Relaxed structures: P4/mmm MnIr(110) on C2/c GdNbO4(010)

2 cells of MnIr(110) on 1 of GdNbO4(010), with [1-1-1] along [001]; the film is strained by +0.9% and −3.5% in the plane and +1.4% along its normal. The learned potential PET-MAD placed the film on the substrate, for up to three pairs of terminations. DFT then relaxed up to 6 Å on each side of the interface, with the rest of the substrate held and the rest of the film rigid, and the same atoms of each slab alone.

The slab of C2/c GdNbO4(010) alone (8 Gd, 8 Nb and 32 O atoms), relaxed in r2SCAN+rVV10:
48
Lattice="5.095 0 0 0.3977 5.3099 0 0 0 34.56" pbc="T T F"
O 2.804 1.103 6.77
O 5.243 4.219 6.771
Nb 3.821 0.003 7.816
Gd 1.473 2.656 7.757
O 5.049 1.275 8.637
O 2.996 4.035 8.632
O 2.444 1.322 9.447
O 0.505 3.988 9.448
Nb 1.273 0.002 10.219
Gd 4.022 2.656 10.461
O 5.151 0.846 11.337
O 2.889 4.465 11.334
O 2.666 1.815 12.211
O 0.279 3.495 12.211
Gd 3.821 0 13.106
Nb 1.473 2.655 13.353
O 0.322 1.356 14.174
O 2.623 3.954 14.174
O 2.869 1.356 14.878
O 5.171 3.954 14.878
Nb 4.02 2.655 15.699
Gd 1.274 0 15.946
O 5.214 1.815 16.841
O 2.826 3.495 16.841
O 2.628 0.84 17.718
O 5.413 4.47 17.718
Gd 1.473 2.655 18.613
Nb 3.821 0 18.86
O 4.972 1.299 19.681
O 3.068 4.011 19.681
O 2.425 1.299 20.385
O 0.521 4.011 20.385
Nb 1.274 0 21.206
Gd 4.02 2.655 21.453
O 0.08 0.84 22.348
O 2.865 4.47 22.348
O 2.67 1.809 23.244
O 0.275 3.501 23.244
Gd 3.821 0 24.13
Nb 1.473 2.655 24.377
O 0.301 1.346 25.158
O 2.646 3.963 25.158
O 2.79 1.376 25.957
O 5.252 3.933 25.957
Nb 4.021 2.655 26.77
Gd 1.274 0 26.893
O 5.027 1.581 27.844
O 3.015 3.728 27.844

The strained slab of P4/mmm MnIr(110) alone (12 Ir and 12 Mn atoms), relaxed in r2SCAN+rVV10:
24
Lattice="5.095 0 0 0.3977 5.3099 0 0 0 23.04" pbc="T T F"
Mn 5.184 1.329 6.582
Mn 2.836 3.984 6.582
Ir 2.636 1.329 6.702
Ir 5.383 3.984 6.702
Ir 1.263 0.001 8.597
Mn 3.81 0.001 8.599
Mn 1.462 2.656 8.599
Ir 4.009 2.656 8.597
Mn 5.184 1.329 10.546
Mn 2.835 3.984 10.546
Ir 2.636 1.329 10.555
Ir 5.382 3.984 10.555
Ir 1.263 0.001 12.498
Mn 3.81 0.001 12.498
Mn 1.462 2.656 12.498
Ir 4.009 2.656 12.498
Ir 2.636 1.329 14.454
Mn 5.184 1.329 14.454
Mn 2.835 3.984 14.454
Ir 5.383 3.984 14.454
Ir 1.263 0.001 16.41
Mn 3.81 0.001 16.41
Mn 1.462 2.656 16.41
Ir 4.009 2.656 16.41
